Relaxed structures from a DFT study of these cases:
- the reaction Al* + THF(g) → Al(THF)* at a top Al atom (originally bonded to 5 F) on α-AlF3(01-12) at its fivefold site
- the reaction Al(THF)* + 3 F* → Al vacancy + AlF3(THF)(g) at a top Al atom (originally bonded to 5 F) on α-AlF3(01-12) at its fivefold site
- the reaction Al* + 3 F* → Al vacancy + AlF3(g) at a top Al atom (originally bonded to 5 F) on α-AlF3(01-12) at its fivefold site
- the reaction Al* + 3 F* + THF(g) → Al vacancy + AlF3(THF)(g) at a top Al atom (originally bonded to 5 F) on α-AlF3(01-12) at its fivefold site
- the vacancy left by removing a top Al atom (originally bonded to 5 F) and 3 F on α-AlF3(01-12) at its fivefold site
- the etch reaction AlF3(s) + THF(g) → AlF3(THF)(g) of bulk AlF3 (R-3c)
- a top Al atom (originally bonded to 5 F) carrying 1 THF on α-AlF3(01-12) at its fivefold site

They can include metastable forms and reference structures, such as a clean host or a free molecule. Learned potentials proposed many of the starting structures, and made any amorphous part.

A slab (Al48C4F144H8O), relaxed in r2SCAN+rVV10 with the first 56 atoms held:
205
Lattice="13.872 0 0 0.5614 13.8607 0 0 0 30" pbc="T T F"
F 6.68 0.451 6
F 13.616 0.451 6.001
F 3.353 3.916 6
F 10.285 3.914 6.001
F 6.958 7.379 6.001
F 13.898 7.383 6
F 3.633 10.847 6
F 10.57 10.849 6
F 1.965 0.369 7.363
F 8.901 0.369 7.363
F 3.991 1.794 7.396
F 10.927 1.794 7.397
F 5.574 3.834 7.363
F 12.509 3.834 7.362
F 0.663 5.26 7.395
F 7.6 5.259 7.396
F 2.246 7.3 7.363
F 9.181 7.299 7.362
F 4.272 8.725 7.396
F 11.207 8.725 7.395
F 5.854 10.765 7.363
F 12.791 10.765 7.363
F 0.944 12.19 7.396
F 7.88 12.19 7.396
Al 0.153 0.141 7.579
Al 7.089 0.141 7.579
Al 3.762 3.606 7.579
Al 10.697 3.606 7.58
Al 0.434 7.072 7.579
Al 7.37 7.071 7.579
Al 4.042 10.536 7.579
Al 10.978 10.537 7.579
Al 3.605 0.18 7.966
Al 10.541 0.18 7.967
Al 0.277 3.646 7.966
Al 7.214 3.645 7.967
Al 3.886 7.111 7.966
Al 10.822 7.111 7.965
Al 0.559 10.576 7.966
Al 7.494 10.576 7.966
F 6.93 1.913 8.076
F 13.866 1.913 8.076
F 2.002 3.298 8.083
F 8.938 3.297 8.086
F 3.603 5.378 8.076
F 10.539 5.378 8.075
F 5.611 6.763 8.085
F 12.546 6.763 8.082
F 7.211 8.843 8.075
F 14.147 8.843 8.077
F 2.283 10.227 8.084
F 9.219 10.228 8.083
F 3.883 12.308 8.076
F 10.819 12.308 8.077
F 5.891 13.693 8.084
F 12.827 13.693 8.084
F 4.144 3.338 9.417
F 0.816 6.803 9.42
F 7.747 6.807 9.424
F 4.42 10.27 9.424
F 11.357 10.266 9.417
F 1.095 13.73 9.423
F 8.029 13.733 9.421
F 11.052 3.362 9.47
F 3.288 0.605 9.614
F 10.227 0.597 9.616
F 6.926 4.075 9.618
F 13.844 4.071 9.613
F 3.569 7.54 9.613
F 10.505 7.514 9.617
F 7.177 11 9.614
F 14.116 11.003 9.615
F 5.455 0.598 10.872
F 12.396 0.587 10.876
F 0.686 2.008 10.873
F 7.607 2.016 10.881
F 2.137 4.067 10.869
F 4.276 5.487 10.874
F 5.733 7.534 10.873
F 12.673 7.524 10.861
F 0.948 8.947 10.875
F 7.879 8.95 10.881
F 2.409 10.995 10.877
F 9.342 10.996 10.874
F 4.555 12.413 10.88
F 11.493 12.403 10.875
F 9.077 4.067 10.973
F 11.211 5.471 10.958
Al 0.274 0.277 11.138
Al 7.21 0.278 11.135
Al 3.884 3.744 11.13
Al 0.549 7.205 11.133
Al 7.486 7.209 11.139
Al 4.16 10.674 11.139
Al 11.096 10.668 11.13
Al 10.831 3.728 11.243
Al 3.742 0.282 11.346
Al 10.681 0.269 11.349
Al 0.425 3.74 11.344
Al 4.021 7.214 11.347
Al 0.696 10.675 11.347
Al 7.63 10.678 11.349
Al 7.354 3.748 11.355
Al 10.958 7.207 11.351
F 3.494 2.046 11.612
F 10.431 2.012 11.634
F 5.596 3.421 11.593
F 12.567 3.388 11.61
F 7.091 5.515 11.615
F 14.044 5.505 11.612
F 2.268 6.891 11.611
F 9.2 6.897 11.619
F 3.772 8.978 11.615
F 10.705 8.976 11.594
F 12.814 10.349 11.609
F 5.876 10.355 11.614
F 7.378 12.44 11.613
F 14.321 12.438 11.618
F 2.551 13.815 11.616
F 9.485 13.804 11.61
F 6.889 0.741 12.87
F 13.83 0.747 12.879
F 3.593 4.215 12.867
F 7.164 7.681 12.872
F 14.111 7.685 12.866
F 3.855 11.141 12.879
F 10.785 11.121 12.867
F 10.622 4.093 13.002
F 4.132 0.005 13.065
F 0.842 3.457 13.057
F 7.676 3.469 13.075
F 4.408 6.946 13.069
F 11.371 7.002 13.06
F 1.092 10.404 13.067
F 8.011 10.405 13.072
F 11.642 13.83 13.067
F 0.964 5.62 14.349
F 2.118 0.635 14.415
F 9.047 0.631 14.38
F 4.286 2.143 14.387
F 12.725 4.094 14.442
F 7.867 5.624 14.436
F 2.395 7.583 14.422
F 9.322 7.616 14.398
F 4.539 9.081 14.422
F 6.002 11.035 14.443
F 12.944 11.035 14.395
F 1.216 12.544 14.413
F 8.155 12.536 14.412
Al 0.371 0.422 14.524
Al 7.306 0.413 14.514
F 11.238 2.076 14.463
Al 3.992 3.881 14.513
F 5.726 4.113 14.472
Al 0.652 7.348 14.509
Al 7.586 7.359 14.516
F 11.502 9.075 14.451
Al 4.258 10.818 14.528
Al 11.201 10.801 14.512
Al 10.985 3.826 14.791
Al 3.884 0.404 14.899
Al 10.803 0.372 14.889
Al 0.587 3.881 14.879
Al 7.494 3.854 14.902
Al 4.156 7.33 14.909
Al 11.091 7.326 14.888
Al 0.829 10.795 14.902
Al 7.773 10.794 14.915
F 9.238 3.511 15.015
F 10.738 5.582 15.007
F 5.679 0.076 15.089
F 12.625 0.084 15.134
F 7.162 2.045 15.144
F 2.377 3.533 15.072
F 3.841 5.529 15.117
F 5.956 7.03 15.094
F 12.907 7.011 15.101
F 0.52 8.995 15.122
F 7.446 8.999 15.141
F 2.63 10.496 15.103
F 9.572 10.474 15.085
F 11.069 12.436 15.114
F 4.128 12.465 15.133
F 0.27 2.067 15.152
F 10.431 0.687 16.491
F 3.603 0.84 16.481
F 7.258 4.258 16.509
F 0.426 4.366 16.471
F 3.87 7.733 16.498
F 10.792 7.695 16.491
F 0.525 11.21 16.486
F 7.515 11.216 16.504
O 11.212 3.701 16.663
H 12.281 1.95 16.928
H 9.514 4.861 17.019
C 12.039 2.824 17.52
C 10.323 4.421 17.591
H 12.935 3.387 17.756
H 9.119 2.729 18.06
H 10.921 5.205 18.062
C 9.892 3.331 18.538
C 11.176 2.512 18.743
H 10.96 1.449 18.81
H 9.492 3.737 19.466
H 11.697 2.823 19.649

A slab (Al48C4F144H8O), relaxed in r2SCAN+rVV10 with the first 56 atoms held:
205
Lattice="13.872 0 0 0.5614 13.8607 0 0 0 30" pbc="T T F"
F 6.68 0.451 6
F 13.616 0.451 6.001
F 3.353 3.916 6
F 10.285 3.914 6.001
F 6.958 7.379 6.001
F 13.898 7.383 6
F 3.633 10.847 6
F 10.57 10.849 6
F 1.965 0.369 7.363
F 8.901 0.369 7.363
F 3.991 1.794 7.396
F 10.927 1.794 7.397
F 5.574 3.834 7.363
F 12.509 3.834 7.362
F 0.663 5.26 7.395
F 7.6 5.259 7.396
F 2.246 7.3 7.363
F 9.181 7.299 7.362
F 4.272 8.725 7.396
F 11.207 8.725 7.395
F 5.854 10.765 7.363
F 12.791 10.765 7.363
F 0.944 12.19 7.396
F 7.88 12.19 7.396
Al 0.153 0.141 7.579
Al 7.089 0.141 7.579
Al 3.762 3.606 7.579
Al 10.697 3.606 7.58
Al 0.434 7.072 7.579
Al 7.37 7.071 7.579
Al 4.042 10.536 7.579
Al 10.978 10.537 7.579
Al 3.605 0.18 7.966
Al 10.541 0.18 7.967
Al 0.277 3.646 7.966
Al 7.214 3.645 7.967
Al 3.886 7.111 7.966
Al 10.822 7.111 7.965
Al 0.559 10.576 7.966
Al 7.494 10.576 7.966
F 6.93 1.913 8.076
F 13.866 1.913 8.076
F 2.002 3.298 8.083
F 8.938 3.297 8.086
F 3.603 5.378 8.076
F 10.539 5.378 8.075
F 5.611 6.763 8.085
F 12.546 6.763 8.082
F 7.211 8.843 8.075
F 14.147 8.843 8.077
F 2.283 10.227 8.084
F 9.219 10.228 8.083
F 3.883 12.308 8.076
F 10.819 12.308 8.077
F 5.891 13.693 8.084
F 12.827 13.693 8.084
F 4.139 3.336 9.417
F 0.815 6.801 9.419
F 7.747 6.806 9.422
F 4.421 10.268 9.423
F 11.359 10.269 9.416
F 1.095 13.731 9.423
F 8.03 13.735 9.423
F 11.049 3.365 9.473
F 3.296 0.604 9.616
F 10.234 0.596 9.619
F 6.926 4.077 9.617
F 13.845 4.066 9.615
F 3.565 7.539 9.612
F 10.502 7.516 9.615
F 7.176 11.004 9.612
F 14.117 10.999 9.615
F 5.463 0.6 10.885
F 12.399 0.589 10.888
F 0.689 2.008 10.882
F 7.609 2.018 10.879
F 2.131 4.061 10.878
F 4.271 5.483 10.87
F 5.729 7.533 10.864
F 12.671 7.524 10.859
F 0.945 8.941 10.88
F 7.879 8.952 10.873
F 2.41 10.989 10.875
F 9.343 10.999 10.867
F 4.56 12.41 10.88
F 11.5 12.408 10.882
F 9.077 4.073 10.98
F 11.207 5.473 10.96
Al 0.28 0.273 11.139
Al 7.217 0.279 11.139
Al 3.881 3.741 11.129
Al 0.547 7.2 11.133
Al 7.482 7.212 11.135
Al 4.162 10.671 11.138
Al 11.097 10.673 11.128
Al 10.829 3.731 11.249
Al 3.749 0.279 11.349
Al 4.019 7.21 11.344
Al 10.954 7.211 11.345
Al 0.697 10.67 11.348
Al 7.631 10.679 11.345
Al 10.683 0.274 11.358
Al 0.42 3.737 11.352
Al 7.352 3.751 11.352
F 3.495 2.041 11.614
F 10.426 2.018 11.635
F 5.593 3.42 11.588
F 12.562 3.385 11.61
F 7.086 5.518 11.612
F 14.041 5.503 11.614
F 2.267 6.886 11.609
F 9.195 6.901 11.617
F 3.773 8.974 11.615
F 10.703 8.979 11.589
F 12.814 10.348 11.609
F 5.877 10.353 11.612
F 7.381 12.441 11.614
F 14.326 12.433 11.618
F 2.559 13.807 11.613
F 9.49 13.803 11.614
F 6.926 0.745 12.881
F 13.851 0.737 12.876
F 3.583 4.209 12.862
F 7.151 7.689 12.865
F 14.108 7.66 12.872
F 3.853 11.138 12.876
F 10.784 11.13 12.862
F 10.639 4.09 13.018
F 4.146 0.002 13.068
F 0.801 3.476 13.08
F 7.674 3.474 13.068
F 4.41 6.935 13.064
F 11.369 7.003 13.05
F 1.093 10.388 13.065
F 8.018 10.397 13.064
F 11.617 13.858 13.086
F 2.138 0.632 14.412
F 4.307 2.138 14.398
F 5.717 4.133 14.426
F 7.862 5.636 14.42
F 2.39 7.566 14.401
F 9.31 7.64 14.372
F 4.542 9.072 14.414
F 11.506 9.082 14.408
F 6.006 11.031 14.424
F 12.953 11.031 14.396
F 1.256 12.523 14.395
F 8.164 12.536 14.382
Al 0.396 0.397 14.517
Al 7.315 0.413 14.531
F 9.058 0.63 14.531
F 11.21 2.089 14.536
Al 3.989 3.874 14.506
F 0.942 5.604 14.46
Al 0.647 7.34 14.519
Al 7.575 7.369 14.508
Al 4.263 10.81 14.523
Al 11.205 10.804 14.503
F 12.705 4.114 14.555
Al 10.948 3.851 14.822
Al 3.899 0.395 14.904
Al 10.851 0.361 14.936
Al 0.582 3.834 14.926
Al 7.468 3.872 14.888
Al 4.15 7.322 14.903
Al 11.073 7.353 14.863
Al 0.839 10.787 14.899
Al 7.778 10.799 14.901
F 9.207 3.524 15.007
F 10.701 5.616 14.998
F 12.653 0.036 15.088
F 5.691 0.062 15.099
F 0.259 2.033 15.142
F 7.138 2.059 15.131
F 2.379 3.504 15.053
F 3.832 5.519 15.119
F 5.95 7.03 15.094
F 12.888 7.024 15.101
F 0.526 8.987 15.129
F 7.438 9.006 15.141
F 2.639 10.479 15.101
F 9.575 10.469 15.077
F 11.072 12.427 15.113
F 4.136 12.456 15.132
F 3.613 0.825 16.486
F 7.201 4.28 16.489
F 3.853 7.727 16.489
F 10.785 7.754 16.462
F 0.542 11.212 16.48
F 7.511 11.24 16.483
F 10.622 0.593 16.576
F 0.486 4.202 16.554
O 11.11 3.773 16.711
H 12.613 5.175 17.021
H 9.748 2.285 17.216
C 11.713 4.847 17.525
C 10.097 3.219 17.635
H 10.98 5.652 17.585
H 9.289 3.951 17.695
C 10.867 3.072 18.931
H 12.954 3.732 18.875
C 11.958 4.169 18.858
H 11.317 2.081 18.985
H 11.884 4.89 19.671
H 10.204 3.193 19.787

A slab (Al48C4F144H8O), relaxed in r2SCAN+rVV10 with the first 56 atoms held:
205
Lattice="13.872 0 0 0.5614 13.8607 0 0 0 30" pbc="T T F"
F 6.68 0.451 6
F 13.616 0.451 6.001
F 3.353 3.916 6
F 10.285 3.914 6.001
F 6.958 7.379 6.001
F 13.898 7.383 6
F 3.633 10.847 6
F 10.57 10.849 6
F 1.965 0.369 7.363
F 8.901 0.369 7.363
F 3.991 1.794 7.396
F 10.927 1.794 7.397
F 5.574 3.834 7.363
F 12.509 3.834 7.362
F 0.663 5.26 7.395
F 7.6 5.259 7.396
F 2.246 7.3 7.363
F 9.181 7.299 7.362
F 4.272 8.725 7.396
F 11.207 8.725 7.395
F 5.854 10.765 7.363
F 12.791 10.765 7.363
F 0.944 12.19 7.396
F 7.88 12.19 7.396
Al 0.153 0.141 7.579
Al 7.089 0.141 7.579
Al 3.762 3.606 7.579
Al 10.697 3.606 7.58
Al 0.434 7.072 7.579
Al 7.37 7.071 7.579
Al 4.042 10.536 7.579
Al 10.978 10.537 7.579
Al 3.605 0.18 7.966
Al 10.541 0.18 7.967
Al 0.277 3.646 7.966
Al 7.214 3.645 7.967
Al 3.886 7.111 7.966
Al 10.822 7.111 7.965
Al 0.559 10.576 7.966
Al 7.494 10.576 7.966
F 6.93 1.913 8.076
F 13.866 1.913 8.076
F 2.002 3.298 8.083
F 8.938 3.297 8.086
F 3.603 5.378 8.076
F 10.539 5.378 8.075
F 5.611 6.763 8.085
F 12.546 6.763 8.082
F 7.211 8.843 8.075
F 14.147 8.843 8.077
F 2.283 10.227 8.084
F 9.219 10.228 8.083
F 3.883 12.308 8.076
F 10.819 12.308 8.077
F 5.891 13.693 8.084
F 12.827 13.693 8.084
F 4.14 3.334 9.413
F 0.814 6.801 9.419
F 7.748 6.806 9.422
F 4.421 10.268 9.423
F 11.358 10.27 9.418
F 1.093 13.731 9.425
F 8.03 13.732 9.421
F 11.048 3.368 9.477
F 3.295 0.603 9.616
F 10.236 0.594 9.621
F 6.926 4.083 9.613
F 13.842 4.068 9.613
F 3.567 7.541 9.613
F 10.506 7.511 9.618
F 7.177 11.004 9.612
F 14.117 11.001 9.615
F 5.462 0.599 10.88
F 12.398 0.588 10.896
F 0.688 2.006 10.878
F 7.609 2.018 10.867
F 2.129 4.059 10.871
F 4.272 5.484 10.863
F 5.731 7.533 10.869
F 12.671 7.524 10.865
F 0.947 8.943 10.876
F 7.88 8.951 10.871
F 2.411 10.99 10.874
F 9.344 11 10.872
F 4.56 12.41 10.881
F 11.499 12.407 10.889
F 9.08 4.076 10.98
F 11.209 5.473 10.974
Al 0.279 0.273 11.142
Al 7.216 0.279 11.136
Al 3.88 3.741 11.122
Al 0.548 7.201 11.133
Al 7.484 7.212 11.136
Al 4.162 10.671 11.138
Al 11.098 10.671 11.131
Al 3.749 0.278 11.349
Al 0.417 3.737 11.346
Al 10.829 3.731 11.259
Al 7.353 3.75 11.341
Al 4.02 7.21 11.345
Al 0.698 10.671 11.347
Al 7.631 10.679 11.344
Al 10.682 0.274 11.363
Al 10.956 7.21 11.354
F 3.496 2.042 11.612
F 10.423 2.017 11.639
F 5.594 3.42 11.579
F 12.562 3.382 11.606
F 7.088 5.517 11.611
F 14.041 5.503 11.61
F 2.268 6.886 11.609
F 9.197 6.902 11.622
F 3.773 8.973 11.616
F 10.703 8.979 11.593
F 12.816 10.346 11.609
F 5.877 10.352 11.611
F 7.379 12.44 11.612
F 14.326 12.433 11.62
F 2.559 13.808 11.614
F 9.488 13.803 11.614
F 3.577 4.215 12.847
F 6.923 0.746 12.876
F 13.853 0.74 12.882
F 7.16 7.694 12.867
F 14.112 7.671 12.868
F 3.851 11.135 12.877
F 10.786 11.12 12.87
F 7.688 3.46 13.049
F 10.656 4.086 13.032
F 4.148 0.001 13.067
F 0.781 3.463 13.074
F 4.409 6.934 13.067
F 11.362 7.012 13.067
F 1.098 10.394 13.064
F 8.017 10.396 13.063
F 11.613 13.852 13.092
F 5.721 4.144 14.349
F 2.14 0.636 14.41
F 4.33 2.135 14.394
F 0.943 5.601 14.386
F 7.869 5.636 14.393
F 2.395 7.558 14.419
F 9.316 7.637 14.417
F 4.54 9.069 14.422
F 6.003 11.03 14.42
F 12.952 11.031 14.386
F 1.252 12.529 14.41
F 8.16 12.536 14.374
Al 0.397 0.406 14.525
Al 7.312 0.414 14.526
F 9.054 0.627 14.535
F 11.205 2.084 14.527
Al 4 3.871 14.485
Al 0.651 7.334 14.511
Al 7.58 7.368 14.51
F 11.504 9.078 14.463
Al 4.261 10.808 14.524
Al 11.206 10.804 14.514
F 12.706 4.097 14.625
Al 3.901 0.396 14.902
Al 10.847 0.364 14.945
Al 0.603 3.846 14.913
Al 10.941 3.836 14.854
Al 7.456 3.874 14.85
Al 4.156 7.314 14.909
Al 11.081 7.337 14.892
Al 0.836 10.786 14.898
Al 7.773 10.801 14.898
F 2.392 3.483 15.005
F 9.193 3.523 14.997
F 10.707 5.6 15.017
F 12.652 0.049 15.098
F 5.693 0.058 15.102
F 7.128 2.064 15.115
F 3.843 5.507 15.121
F 5.957 7.023 15.094
F 12.901 7.008 15.103
F 0.526 8.983 15.118
F 7.433 9.008 15.138
F 2.636 10.48 15.105
F 9.57 10.475 15.079
F 11.079 12.427 15.129
F 4.135 12.456 15.132
F 0.272 2.042 15.165
F 7.13 4.297 16.439
F 3.615 0.829 16.483
F 0.606 4.287 16.523
F 3.869 7.718 16.497
F 10.822 7.689 16.507
F 0.528 11.199 16.481
F 7.505 11.244 16.48
F 10.61 0.62 16.58
O 11.028 3.724 16.754
H 12.185 5.448 17.025
H 9.679 2.26 17.354
H 9.034 3.938 17.363
C 9.876 3.296 17.605
C 11.926 4.561 17.595
H 12.814 3.969 17.781
H 10.464 5.682 18.71
C 11.138 4.834 18.85
C 10.354 3.536 19.012
H 11.004 2.725 19.349
H 9.512 3.621 19.698
H 11.802 5.05 19.686
